Relaxed structures from a DFT study of interstitial N at the metastable form of the coincidence interface of Al3Sc(111) with N-terminated wurtzite AlN(000-1)

They can include metastable forms and reference structures, such as a clean host or a free molecule. Learned potentials proposed many of the starting structures, and made any amorphous part.

A periodic cell (Al133N53Sc27), relaxed in r2SCAN with the first 42 atoms held:
213
Lattice="11.5584 0 0 -5.7792 10.0099 0 0.3894 -1.8111 26.6901" pbc="T T T"
Al 9.42 2.101 21.526
N 1.853 -0.724 21.648
N 4.977 0.054 21.647
N 8.051 0.807 21.589
N -0.331 1.564 21.59
N 5.889 3.166 21.634
N -2.583 3.933 21.593
N 0.543 4.616 21.643
N 3.635 5.432 21.63
N -1.694 6.969 21.648
N 4.478 8.525 21.636
N 2.796 2.352 21.708
N 6.724 6.248 21.71
N 1.389 7.705 21.703
Al 0.049 -0.235 22.244
Al 3.196 0.533 22.243
Al 6.301 1.373 22.24
Al -1.216 5.163 22.246
Al 1.875 5.885 22.248
Al 4.902 6.737 22.244
Al -3.457 7.501 22.243
Al -0.384 8.271 22.239
Al 8.496 -0.977 22.255
Al 0.986 2.839 22.268
Al 4.128 3.683 22.251
Al 7.207 4.435 22.262
Al 2.168 -0.406 24.785
Al 5.074 -0.422 24.788
Al 5.026 4.549 24.825
Al 2.16 4.64 24.823
Al -2.169 7.077 24.792
Al 3.672 7.075 24.819
Al 8.001 -0.41 24.886
Al 10.89 -0.394 24.856
Al 6.504 2.029 24.861
Al 0.692 2.117 24.888
Sc 3.564 2.085 24.885
Al 7.94 4.536 24.891
Al -0.761 4.61 24.861
Sc 6.538 7.043 24.883
Sc 0.753 7.132 24.888
Sc 9.395 2.08 24.975
Al 3.243 2.22 0.533
Al 4.68 4.714 0.518
Al 1.782 4.751 0.538
Al 0.335 7.238 0.516
Al 6.114 7.208 0.534
Al -3.98 9.743 0.53
Al -1.108 9.734 0.532
Al 1.819 9.731 0.533
Al 4.699 9.74 0.515
Sc 6.136 2.193 0.568
Al 9.039 2.216 0.568
Sc 0.376 2.251 0.574
Al 7.554 4.714 0.572
Al -1.102 4.751 0.572
Sc -2.574 7.242 0.575
Sc 3.239 7.232 0.574
Sc 9.037 0.549 2.904
Al 0.365 0.566 2.917
Sc 3.246 0.56 2.908
Al 6.139 0.554 2.908
Al -1.083 3.069 2.931
Al 1.807 3.07 2.915
Al 4.687 3.058 2.912
Al 7.586 3.059 2.924
Al -2.539 5.569 2.936
Sc 0.357 5.576 2.911
Al 3.242 5.566 2.925
Sc 6.124 5.56 2.911
Al -3.983 8.064 2.912
Al -1.096 8.068 2.914
Al 1.805 8.065 2.914
Al 4.693 8.058 2.913
Al 1.809 1.391 5.283
Al 4.706 1.391 5.268
Al 7.604 1.382 5.256
Al 10.482 1.387 5.279
Al 0.372 3.909 5.282
Sc 3.255 3.89 5.292
Al 6.141 3.916 5.274
Sc 9.034 3.902 5.316
Al -1.075 6.399 5.3
Al 1.804 6.394 5.3
Al 4.699 6.394 5.296
Al 7.577 6.402 5.296
Al -2.534 8.884 5.271
Sc 0.364 8.892 5.261
Al 3.257 8.884 5.271
Sc 6.141 8.893 5.261
Al 4.649 -0.262 7.613
Al 7.586 -0.274 7.608
Al 10.474 -0.256 7.614
Al 1.845 -0.232 7.627
Sc 6.222 2.243 7.553
Sc 0.376 2.277 7.629
Al 3.309 2.197 7.719
Al 9.062 2.248 7.673
Al 1.827 4.744 7.667
Al 4.737 4.73 7.658
Al -1.073 4.75 7.698
Al 7.595 4.762 7.697
Sc -2.545 7.221 7.687
Sc 3.25 7.231 7.679
Al 0.34 7.254 7.671
Al 6.149 7.274 7.682
Al 6.001 0.409 9.765
Al 0.386 0.587 9.823
Al 4.867 2.914 9.903
Sc 8.981 0.568 10.033
Al 2.015 3.007 9.983
Al 3.287 5.537 10.033
Al 4.657 8.155 10.006
Al -3.982 8.358 10.035
Al -1.031 3.077 10.09
Al 7.689 3.097 10.068
Al -2.519 5.57 10.123
Sc 0.373 5.559 10.089
Sc 6.178 5.668 10.141
Al -1.236 8.144 10.073
Al 1.693 8.096 10.066
N 2.295 2.394 11.781
Sc 3.172 0.514 11.977
Sc 11.536 -0.57 12.273
Sc 6.416 1.456 12.27
Sc 3.748 3.802 12.258
Al -3.521 7.227 12.332
Al 9.345 2.227 12.442
Al 0.656 2.933 12.435
Al 7.483 4.451 12.435
Al -1.292 4.958 12.435
Al 1.889 6.208 12.44
Al 4.686 6.703 12.431
Al -0.052 8.442 12.397
Al 2.788 8.974 12.464
N 3.176 0.537 14.187
N 0.905 2.877 14.339
N 4.046 3.643 14.342
N -3.489 7.446 14.257
N -0.369 8.236 14.298
N 8.507 -0.966 14.421
N 0.063 -0.225 14.356
N 6.31 1.361 14.364
N 9.402 2.084 14.392
N 7.189 4.408 14.354
N -1.255 5.176 14.36
N 1.831 5.964 14.373
N 4.941 6.702 14.377
Al 1.869 -0.737 14.797
Al 4.946 0.052 14.784
Al 2.718 2.317 14.796
Al -1.701 6.971 14.833
Al 8.072 0.824 14.914
Al -0.393 1.562 14.891
Al 5.827 3.15 14.869
Al -2.591 3.885 14.887
Al 0.513 4.679 14.882
Al 3.606 5.434 14.893
Al 6.719 6.197 14.851
Al 1.395 7.753 14.896
Al 4.503 8.501 14.892
N 1.866 -0.741 16.719
N 4.949 0.041 16.717
N 2.734 2.33 16.716
N -1.712 6.98 16.744
N 8.076 0.825 16.832
N -0.379 1.579 16.813
N 5.843 3.142 16.768
N -2.593 3.89 16.814
N 0.522 4.66 16.778
N 3.615 5.431 16.791
N 6.739 6.215 16.753
N 1.387 7.743 16.786
N 4.512 8.503 16.789
Al 8.51 -1 17.304
Al 0.087 -0.24 17.275
Al 3.181 0.549 17.28
Al 6.265 1.336 17.271
Al 0.983 2.864 17.288
Al 4.056 3.626 17.287
Al 7.17 4.426 17.296
Al -1.248 5.193 17.291
Al 1.842 5.95 17.318
Al 4.961 6.71 17.309
Al -3.483 7.484 17.296
Al -0.386 8.268 17.296
Al 9.41 2.1 17.354
N 8.497 -1.015 19.203
N 0.091 -0.246 19.179
N 3.182 0.556 19.194
N 6.262 1.337 19.177
N 1.01 2.862 19.19
N 4.074 3.632 19.195
N 7.169 4.447 19.195
N -1.236 5.203 19.188
N 1.847 5.942 19.215
N 4.961 6.718 19.21
N -3.48 7.484 19.204
N -0.375 8.267 19.204
N 9.415 2.101 19.342
Al 1.862 -0.736 19.747
Al 4.952 0.048 19.745
Al 7.993 0.748 19.681
Al -0.26 1.546 19.683
Al 5.853 3.143 19.739
Al -2.613 4.004 19.688
Al 0.535 4.648 19.749
Al 3.629 5.429 19.738
Al -1.698 6.987 19.748
Al 4.505 8.508 19.742
Al 2.777 2.351 19.775
Al 6.725 6.234 19.777
Al 1.389 7.717 19.772

A periodic cell (Al133N53Sc27), relaxed in r2SCAN with the first 42 atoms held:
213
Lattice="11.5584 0 0 -5.7792 10.0099 0 0.3894 -1.8111 26.6901" pbc="T T T"
Al 9.42 2.101 21.526
N 1.853 -0.724 21.648
N 4.977 0.054 21.647
N 8.051 0.807 21.589
N -0.331 1.564 21.59
N 5.889 3.166 21.634
N -2.583 3.933 21.593
N 0.543 4.616 21.643
N 3.635 5.432 21.63
N -1.694 6.969 21.648
N 4.478 8.525 21.636
N 2.796 2.352 21.708
N 6.724 6.248 21.71
N 1.389 7.705 21.703
Al 0.049 -0.235 22.244
Al 3.196 0.533 22.243
Al 6.301 1.373 22.24
Al -1.216 5.163 22.246
Al 1.875 5.885 22.248
Al 4.902 6.737 22.244
Al -3.457 7.501 22.243
Al -0.384 8.271 22.239
Al 8.496 -0.977 22.255
Al 0.986 2.839 22.268
Al 4.128 3.683 22.251
Al 7.207 4.435 22.262
Al 2.168 -0.406 24.785
Al 5.074 -0.422 24.788
Al 5.026 4.549 24.825
Al 2.16 4.64 24.823
Al -2.169 7.077 24.792
Al 3.672 7.075 24.819
Al 8.001 -0.41 24.886
Al 10.89 -0.394 24.856
Al 6.504 2.029 24.861
Al 0.692 2.117 24.888
Sc 3.564 2.085 24.885
Al 7.94 4.536 24.891
Al -0.761 4.61 24.861
Sc 6.538 7.043 24.883
Sc 0.753 7.132 24.888
Sc 9.395 2.08 24.975
Al 3.23 2.209 0.538
Al 1.767 4.74 0.54
Al 4.666 4.703 0.522
Al 0.321 7.229 0.521
Al 6.1 7.2 0.538
Al -3.996 9.731 0.537
Al -1.123 9.723 0.536
Al 1.805 9.72 0.538
Al 4.684 9.729 0.518
Sc 0.36 2.24 0.575
Sc 6.121 2.181 0.574
Al 9.024 2.207 0.572
Al -1.116 4.74 0.577
Al 7.539 4.703 0.574
Sc -2.588 7.231 0.578
Sc 3.224 7.221 0.577
Al 0.337 0.544 2.917
Sc 3.222 0.538 2.918
Al 6.111 0.531 2.922
Sc 9.007 0.53 2.913
Al -1.11 3.046 2.935
Al 1.781 3.049 2.915
Al 4.666 3.033 2.924
Al 7.556 3.037 2.935
Al -2.566 5.547 2.939
Al 3.217 5.544 2.924
Sc 6.098 5.538 2.92
Sc 0.332 5.556 2.916
Al -4.01 8.044 2.918
Al -1.12 8.049 2.926
Al 1.777 8.045 2.928
Al 4.664 8.04 2.919
Al 1.768 1.365 5.272
Al 4.669 1.365 5.292
Al 7.55 1.356 5.285
Al 10.439 1.357 5.279
Al 0.333 3.885 5.283
Sc 3.217 3.863 5.289
Al 6.1 3.88 5.299
Sc 8.991 3.872 5.322
Al -1.121 6.373 5.3
Al 1.767 6.37 5.307
Al 4.654 6.365 5.303
Al 7.536 6.372 5.303
Al -2.571 8.862 5.292
Sc 0.319 8.865 5.29
Al 3.216 8.862 5.288
Sc 6.102 8.866 5.267
Al 1.797 -0.267 7.638
Al 7.537 -0.312 7.644
Al 10.446 -0.296 7.635
Sc 0.33 2.237 7.605
Sc 6.15 2.197 7.627
Al 4.597 -0.319 7.716
Al 3.249 2.138 7.683
Al 9.01 2.202 7.662
Al -1.114 4.703 7.693
Al 1.8 4.684 7.679
Al 4.675 4.682 7.682
Al 7.538 4.712 7.713
Sc -2.597 7.177 7.674
Al 0.304 7.18 7.67
Sc 3.196 7.2 7.695
Al 6.086 7.212 7.674
Al 0.425 0.636 9.85
Al 6.022 0.33 9.874
Al -4.204 8.253 9.937
Sc 8.967 0.546 10.01
Al 4.689 2.773 10.01
Al 1.976 2.942 10.012
Al -1.108 3.025 10.009
Al 3.252 5.514 10.033
Al -1.252 8.012 10.03
Al 4.6 8.12 10.049
Al 7.663 3.056 10.072
Sc 0.382 5.432 10.082
Al -2.537 5.51 10.124
Sc 6.108 5.581 10.146
Al 1.633 8.034 10.121
N -1.854 8.422 11.79
Sc 3.238 0.405 11.97
Sc 0.002 -0.515 12.284
Sc 6.409 1.577 12.286
Al 0.676 2.755 12.33
Sc 3.663 3.88 12.292
Al -3.383 7.45 12.319
Al 9.382 2.199 12.429
Al 7.521 4.487 12.416
Al -1.24 4.864 12.409
Al 1.856 6.249 12.418
Al 4.649 6.666 12.421
Al -0.105 8.526 12.434
Al 2.785 8.999 12.447
N 3.203 0.563 14.178
N 0.959 2.876 14.278
N 4.058 3.66 14.34
N 7.212 4.434 14.336
N -1.231 5.186 14.328
N -3.452 7.465 14.25
N -0.33 8.279 14.332
N 8.528 -0.951 14.405
N 0.079 -0.225 14.371
N 6.326 1.388 14.374
N 9.422 2.091 14.387
N 1.841 5.986 14.354
N 4.962 6.733 14.355
Al 1.891 -0.723 14.793
Al 4.971 0.081 14.814
Al 2.744 2.326 14.809
Al 0.54 4.678 14.844
Al 6.748 6.227 14.831
Al -1.667 6.988 14.827
Al 8.089 0.838 14.911
Al -0.364 1.571 14.867
Al 5.845 3.182 14.868
Al -2.571 3.898 14.87
Al 3.621 5.463 14.882
Al 1.417 7.774 14.898
Al 4.517 8.518 14.897
N 1.887 -0.727 16.717
N 4.962 0.06 16.733
N 2.75 2.343 16.721
N 6.755 6.231 16.74
N -1.691 6.987 16.737
N 8.091 0.834 16.831
N -0.359 1.594 16.797
N 5.858 3.162 16.766
N -2.578 3.901 16.801
N 0.54 4.663 16.752
N 3.631 5.447 16.779
N 1.408 7.752 16.787
N 4.523 8.514 16.79
Al 8.524 -0.99 17.309
Al 0.102 -0.227 17.265
Al 3.194 0.561 17.29
Al 6.282 1.354 17.273
Al 9.427 2.111 17.342
Al 0.996 2.875 17.287
Al 4.071 3.642 17.285
Al 7.187 4.444 17.289
Al -1.23 5.199 17.28
Al 1.855 5.957 17.31
Al 4.978 6.722 17.306
Al -3.465 7.495 17.289
Al -0.368 8.277 17.292
N 8.505 -1.009 19.205
N 0.099 -0.238 19.173
N 3.188 0.563 19.199
N 6.271 1.346 19.178
N 1.017 2.869 19.188
N 4.082 3.64 19.193
N 7.18 4.456 19.191
N -1.225 5.207 19.181
N 1.854 5.944 19.209
N 4.97 6.723 19.208
N -3.471 7.49 19.2
N -0.366 8.272 19.202
N 9.424 2.107 19.337
Al 1.868 -0.731 19.746
Al 4.96 0.053 19.744
Al 8 0.754 19.679
Al -0.254 1.551 19.683
Al 5.862 3.152 19.738
Al -2.604 4.009 19.686
Al 0.542 4.652 19.75
Al 3.636 5.435 19.737
Al -1.69 6.991 19.745
Al 4.513 8.514 19.74
Al 2.784 2.358 19.776
Al 6.734 6.24 19.777
Al 1.396 7.72 19.771

A periodic cell (Al133N53Sc27), relaxed in r2SCAN with the first 42 atoms held:
213
Lattice="11.5584 0 0 -5.7792 10.0099 0 0.3894 -1.8111 26.6901" pbc="T T T"
Al 9.42 2.101 21.526
N 1.853 -0.724 21.648
N 4.977 0.054 21.647
N 8.051 0.807 21.589
N -0.331 1.564 21.59
N 5.889 3.166 21.634
N -2.583 3.933 21.593
N 0.543 4.616 21.643
N 3.635 5.432 21.63
N -1.694 6.969 21.648
N 4.478 8.525 21.636
N 2.796 2.352 21.708
N 6.724 6.248 21.71
N 1.389 7.705 21.703
Al 0.049 -0.235 22.244
Al 3.196 0.533 22.243
Al 6.301 1.373 22.24
Al -1.216 5.163 22.246
Al 1.875 5.885 22.248
Al 4.902 6.737 22.244
Al -3.457 7.501 22.243
Al -0.384 8.271 22.239
Al 8.496 -0.977 22.255
Al 0.986 2.839 22.268
Al 4.128 3.683 22.251
Al 7.207 4.435 22.262
Al 2.168 -0.406 24.785
Al 5.074 -0.422 24.788
Al 5.026 4.549 24.825
Al 2.16 4.64 24.823
Al -2.169 7.077 24.792
Al 3.672 7.075 24.819
Al 8.001 -0.41 24.886
Al 10.89 -0.394 24.856
Al 6.504 2.029 24.861
Al 0.692 2.117 24.888
Sc 3.564 2.085 24.885
Al 7.94 4.536 24.891
Al -0.761 4.61 24.861
Sc 6.538 7.043 24.883
Sc 0.753 7.132 24.888
Sc 9.395 2.08 24.975
Al 3.225 2.242 0.535
Al 4.662 4.737 0.518
Al 1.763 4.775 0.537
Al 6.096 7.231 0.534
Al 0.318 7.261 0.522
Al -3.999 9.765 0.532
Al -1.125 9.756 0.532
Al 1.801 9.753 0.536
Al 4.681 9.762 0.514
Sc 6.117 2.214 0.569
Al 9.02 2.239 0.572
Sc 0.356 2.275 0.576
Al 7.537 4.736 0.569
Al -1.119 4.775 0.574
Sc -2.592 7.264 0.577
Sc 3.221 7.256 0.578
Al 0.331 0.607 2.918
Sc 3.211 0.6 2.908
Al 6.107 0.592 2.911
Sc 9.007 0.588 2.906
Al -1.116 3.109 2.935
Al 1.773 3.113 2.915
Al 4.655 3.101 2.91
Al 7.553 3.099 2.925
Al -2.572 5.609 2.938
Sc 0.326 5.617 2.918
Al 3.209 5.61 2.926
Sc 6.091 5.606 2.907
Al -4.014 8.105 2.916
Al -1.126 8.11 2.921
Al 1.775 8.107 2.927
Al 4.658 8.102 2.92
Al 4.648 1.45 5.26
Al 7.557 1.441 5.254
Al 10.43 1.444 5.287
Al 1.753 1.455 5.277
Al 0.322 3.975 5.293
Sc 3.203 3.958 5.282
Al 6.091 3.98 5.258
Sc 8.985 3.96 5.319
Al -1.12 6.46 5.304
Al 1.763 6.466 5.31
Al 4.643 6.469 5.3
Al 7.525 6.46 5.299
Al -2.582 8.943 5.273
Sc 0.317 8.958 5.279
Al 3.209 8.954 5.301
Sc 6.095 8.958 5.268
Sc 6.135 2.329 7.536
Al 1.785 -0.169 7.639
Al 4.581 -0.191 7.624
Al 7.519 -0.187 7.629
Al 10.44 -0.185 7.648
Sc 0.307 2.344 7.636
Al 4.683 4.847 7.61
Al 3.208 2.261 7.664
Al 8.99 2.309 7.673
Al -1.129 4.823 7.7
Al 1.768 4.82 7.685
Al 7.542 4.823 7.696
Sc -2.602 7.283 7.679
Al 0.284 7.325 7.683
Sc 3.186 7.323 7.75
Al 6.094 7.352 7.687
Al 5.812 0.664 9.799
Al 4.709 3.084 9.762
Al 0.43 0.736 9.915
Al 1.904 3.164 9.95
Sc 8.915 0.636 10.028
Al -1.272 8.243 10.037
Al -4.025 8.408 10.033
Al 7.568 3.122 10.061
Al -1.118 3.159 10.085
Al -2.566 5.626 10.132
Al 3.263 5.592 10.127
Sc 0.313 5.669 10.101
Sc 6.143 5.731 10.125
Al 4.636 8.235 10.056
Al 1.571 8.257 10.151
N 4.745 1.838 11.318
Sc 3.285 0.408 11.939
Sc 3.942 3.623 12.22
Sc 0.059 -0.54 12.306
Sc 6.5 1.24 12.327
Al 0.776 2.681 12.329
Al -3.502 7.238 12.331
Al 9.38 2.224 12.432
Al 7.465 4.429 12.428
Al -1.28 4.927 12.421
Al 1.873 6.199 12.419
Al 4.709 6.69 12.426
Al -0.143 8.328 12.417
Al 2.895 8.918 12.451
N 3.209 0.508 14.183
N 0.963 2.831 14.276
N 4.083 3.604 14.324
N -1.227 5.132 14.345
N 1.866 5.923 14.338
N -3.464 7.416 14.266
N -0.346 8.176 14.328
N 0.093 -0.262 14.383
N 6.343 1.318 14.41
N 9.431 2.058 14.383
N 7.207 4.384 14.358
N 4.955 6.675 14.362
N 2.747 9.015 14.41
Al 1.905 -0.765 14.807
Al 4.973 0.005 14.793
Al 2.756 2.283 14.796
Al 0.548 4.63 14.843
Al 6.737 6.172 14.849
Al -1.682 6.921 14.844
Al 8.112 0.792 14.933
Al -0.355 1.538 14.872
Al 5.863 3.113 14.874
Al -2.57 3.856 14.878
Al 3.633 5.391 14.877
Al 1.425 7.712 14.894
Al 4.523 8.472 14.893
N 1.89 -0.762 16.726
N 4.966 0.011 16.724
N 2.757 2.309 16.714
N -1.697 6.947 16.749
N 8.104 0.8 16.842
N -0.355 1.564 16.8
N 5.86 3.12 16.771
N -2.576 3.866 16.809
N 0.545 4.629 16.751
N 3.634 5.405 16.778
N 6.751 6.195 16.752
N 1.411 7.713 16.782
N 4.527 8.479 16.788
Al 8.528 -1.027 17.31
Al 0.105 -0.258 17.266
Al 3.202 0.527 17.285
Al 6.284 1.312 17.266
Al 1.005 2.843 17.287
Al 4.076 3.605 17.289
Al 7.186 4.408 17.293
Al -1.227 5.164 17.285
Al 1.86 5.92 17.311
Al 4.975 6.688 17.308
Al -3.468 7.461 17.298
Al -0.368 8.238 17.294
Al 9.434 2.082 17.354
N 8.506 -1.03 19.206
N 0.099 -0.256 19.174
N 3.192 0.545 19.196
N 6.272 1.324 19.175
N 1.021 2.85 19.188
N 4.084 3.62 19.196
N 7.18 4.436 19.194
N -1.222 5.187 19.184
N 1.857 5.925 19.21
N 4.969 6.704 19.209
N -3.471 7.471 19.206
N -0.363 8.251 19.203
N 9.426 2.091 19.341
Al 1.87 -0.746 19.746
Al 4.963 0.035 19.744
Al 8.003 0.737 19.68
Al -0.252 1.535 19.685
Al 5.864 3.132 19.738
Al -2.604 3.995 19.686
Al 3.637 5.417 19.739
Al -1.689 6.973 19.746
Al 4.514 8.498 19.742
Al 2.786 2.34 19.776
Al 0.544 4.635 19.751
Al 6.733 6.223 19.778
Al 1.398 7.702 19.773

A slab (Al133N53Sc27, net moment 3.5 μB), relaxed in r2SCAN with the first 42 atoms held:
213
Lattice="11.5584 0 0 -5.7792 10.0099 0 0 0 37.69" pbc="T T F"
N 8.051 0.807 13.53
N -0.331 1.564 13.531
Al 9.42 2.101 13.467
N 8.975 3.933 13.534
N 4.977 0.054 13.588
N 2.796 2.352 13.649
N 5.889 3.166 13.575
N 0.543 4.616 13.584
N 3.635 5.432 13.571
N -1.694 6.969 13.589
N 1.389 7.705 13.645
N 4.478 8.525 13.577
N -3.926 9.286 13.589
N 6.724 6.248 13.651
Al 3.196 0.533 14.184
Al 6.301 1.373 14.181
Al 0.986 2.839 14.209
Al 4.128 3.683 14.192
Al 7.207 4.435 14.203
Al -1.216 5.163 14.187
Al 1.875 5.885 14.189
Al 4.902 6.737 14.185
Al -3.457 7.501 14.184
Al -0.384 8.271 14.18
Al 2.717 9.033 14.196
Al 5.828 9.775 14.185
Al -2.169 7.077 16.733
Al -3.611 9.604 16.727
Al -0.705 9.588 16.729
Al 6.504 2.029 16.802
Al 0.692 2.117 16.83
Sc 3.564 2.085 16.826
Al 5.026 4.549 16.766
Al 7.94 4.536 16.832
Al -0.761 4.61 16.803
Al 2.16 4.64 16.764
Sc 6.538 7.043 16.824
Sc 0.753 7.132 16.829
Al 3.672 7.075 16.76
Al 2.222 9.6 16.828
Al 5.111 9.616 16.797
Sc 9.395 2.08 16.916
N 3.301 0.52 4.069
N 3.377 0.496 5.161
N 6.34 1.347 6.481
N 0.926 2.88 6.505
N 4.115 3.678 6.459
N 1.875 5.901 6.548
N 4.989 6.752 6.548
N -3.475 7.452 6.486
N -0.353 8.21 6.469
N 5.804 9.812 6.53
N 7.191 4.391 6.564
N -1.275 5.195 6.583
N 2.706 9.03 6.562
N 9.435 2.111 6.813
Al 5.815 3.081 6.831
Al 0.448 4.631 6.846
Al 3.731 5.446 6.831
Al 6.744 6.226 6.834
Al -1.712 6.988 6.825
Al 4.526 8.514 6.848
Al 8.072 0.87 6.855
Al -0.325 1.579 6.856
Al 2.65 2.786 6.921
Al 9.008 3.921 6.888
Al 1.36 7.702 6.857
Al -4.226 8.996 6.933
Al -0.424 9.933 6.906
N 4.934 0.053 8.743
N 2.776 2.327 8.744
Al 9.415 2.096 8.832
N 5.88 3.153 8.802
N 0.553 4.681 8.814
N 3.614 5.435 8.81
N 6.745 6.2 8.81
N -1.696 6.987 8.832
N 1.423 7.724 8.797
N 4.488 8.521 8.819
N -3.9 9.301 8.764
N 8.058 0.768 8.875
N -0.344 1.591 8.935
N 8.942 3.927 8.899
Al 6.287 1.355 9.217
Al 0.984 2.874 9.23
Al 4.106 3.646 9.226
Al -1.237 5.204 9.209
Al 4.959 6.72 9.205
Al -3.458 7.47 9.226
Al -0.376 8.244 9.225
Al 5.841 9.798 9.221
Al 3.188 0.558 9.271
Al 7.174 4.434 9.296
Al 1.863 5.944 9.294
Al 2.735 9 9.296
N 3.19 0.56 11.19
N 6.265 1.342 11.156
N 1.029 2.874 11.175
N 4.083 3.636 11.174
N 7.169 4.448 11.212
N -1.22 5.196 11.17
N 1.857 5.949 11.214
N 4.963 6.721 11.177
N -3.479 7.493 11.186
N -0.358 8.274 11.181
N 2.721 8.992 11.209
N 5.87 9.754 11.164
Al -0.312 1.567 11.511
N 9.411 2.1 11.458
Al 8.033 0.786 11.557
Al 8.968 3.956 11.553
Al 3.641 5.436 11.639
Al -1.693 6.976 11.629
Al 4.512 8.507 11.646
Al 4.97 0.05 11.659
Al 2.776 2.361 11.681
Al 5.862 3.143 11.651
Al 0.535 4.649 11.653
Al 6.729 6.238 11.663
Al 1.395 7.724 11.683
Al -3.926 9.276 11.658
Sc 0.757 0.44 19.227
Al 3.627 0.398 19.169
Sc 6.516 0.378 19.221
Al 9.421 0.395 19.203
Al -0.712 2.943 19.205
Al 2.159 2.944 19.174
Al 5.07 2.906 19.155
Al 7.927 2.907 19.205
Sc -2.197 5.431 19.223
Al 0.717 5.419 19.154
Sc 3.62 5.42 19.226
Al 6.493 5.392 19.173
Al -3.596 7.936 19.171
Al -0.731 7.923 19.17
Al 2.206 7.92 19.173
Al 5.074 7.933 19.153
Sc 3.632 8.749 21.55
Al -0.703 1.249 21.567
Al 5.065 1.241 21.562
Al 7.952 1.24 21.564
Al 2.18 1.252 21.567
Sc 6.503 3.746 21.552
Al -2.164 3.76 21.566
Sc 0.732 3.761 21.551
Al 3.619 3.755 21.566
Al 5.066 6.247 21.564
Al -3.608 6.255 21.56
Al -0.718 6.258 21.554
Al 2.183 6.253 21.56
Al -5.038 8.76 21.562
Sc -2.157 8.755 21.55
Al 0.733 8.753 21.559
Al 0.735 2.078 23.923
Sc 3.625 2.08 23.949
Al 6.51 2.08 23.919
Sc 9.402 2.083 23.93
Al -0.712 4.587 23.922
Al 2.178 4.587 23.92
Al 5.073 4.581 23.923
Al 7.956 4.582 23.921
Al -2.156 7.093 23.926
Sc 0.729 7.088 23.929
Al 3.629 7.08 23.913
Sc 6.52 7.085 23.935
Al -3.592 9.588 23.932
Al -0.718 9.586 23.925
Al 2.172 9.59 23.914
Al 5.076 9.589 23.921
Sc 0.735 0.41 26.294
Al 3.63 0.402 26.336
Sc 6.508 0.413 26.254
Al 9.397 0.431 26.285
Al -0.714 2.92 26.288
Al 2.177 2.916 26.302
Al 5.083 2.91 26.309
Al 7.958 2.918 26.3
Sc -2.149 5.424 26.26
Al 0.731 5.429 26.301
Sc 3.641 5.419 26.276
Al 6.527 5.417 26.312
Al -3.581 7.929 26.321
Al -0.717 7.922 26.331
Al 2.158 7.915 26.274
Al 5.081 7.921 26.28
Al 8.019 1.272 28.634
Al 9.37 3.743 28.605
Sc 0.714 3.761 28.647
Al 2.246 6.202 28.6
Sc 3.607 8.737 28.568
Al -0.701 1.234 28.67
Al 2.146 1.239 28.692
Al 5.15 1.196 28.748
Sc 6.488 3.736 28.688
Al 3.633 3.763 28.665
Al -3.574 6.245 28.68
Al 5.08 6.245 28.69
Al -0.729 6.269 28.713
Al 0.736 8.714 28.651
Al -5.047 8.773 28.716
Sc -2.179 8.778 28.807
Al 0.965 7.032 30.805
Al 9.548 2.246 30.913
Al 0.753 2.089 31.035
Sc 3.624 2.086 30.968
Al 2.276 4.604 31.002
Al 8.288 4.689 30.998
Al 3.686 7.122 31.033
Sc 6.64 7.062 31.044
Al 5.017 9.644 31.041
Sc 2.033 9.779 31.048
Al 4.962 4.712 31.089
Al -3.845 9.746 31.152
